Relaxed crystal structures

TaMn2 (P63/mmc), relaxed in r2SCAN:
{"group": "P6_3/mmc", "cell": {"a": 4.972, "c": 7.988}, "sites": [["Ta", "4f", "1/3", "2/3", 0.0683], ["Mn", "2a", 0, 0, 0], ["Mn", "6h", 0.8284, 0.6568, 0.25]]}

TaMn2 (P63/mmc), no spin, relaxed in r2SCAN:
{"group": "P6_3/mmc", "cell": {"a": 4.769, "c": 7.818}, "sites": [["Ta", "4f", "1/3", "2/3", 0.0623], ["Mn", "2a", 0, 0, 0], ["Mn", "6h", 0.828, 0.656, 0.25]]}

TaB2 (P63/mmc), relaxed in r2SCAN:
{"group": "P6_3/mmc", "cell": {"a": 3.043, "c": 14.567}, "sites": [["Ta", "4f", "1/3", "2/3", 0.135], ["B", "4f", "1/3", "2/3", 0.98], ["B", "2b", 0, 0, 0.25], ["B", "2d", "1/3", "2/3", 0.75]]}

TaWB2 (P63/mmc), relaxed in r2SCAN:
{"group": "P6_3/mmc", "cell": {"a": 3.143, "c": 11.47}, "sites": [["Ta", "2a", 0, 0, 0], ["W", "2b", 0, 0, 0.25], ["B", "4f", "1/3", "2/3", 0.1278]]}

TaB4 (P63/mmc), relaxed in r2SCAN:
{"group": "P6_3/mmc", "cell": {"a": 2.976, "c": 11.374}, "sites": [["Ta", "2c", "1/3", "2/3", 0.25], ["B", "4f", "1/3", "2/3", 0.4558], ["B", "4f", "1/3", "2/3", 0.606]]}
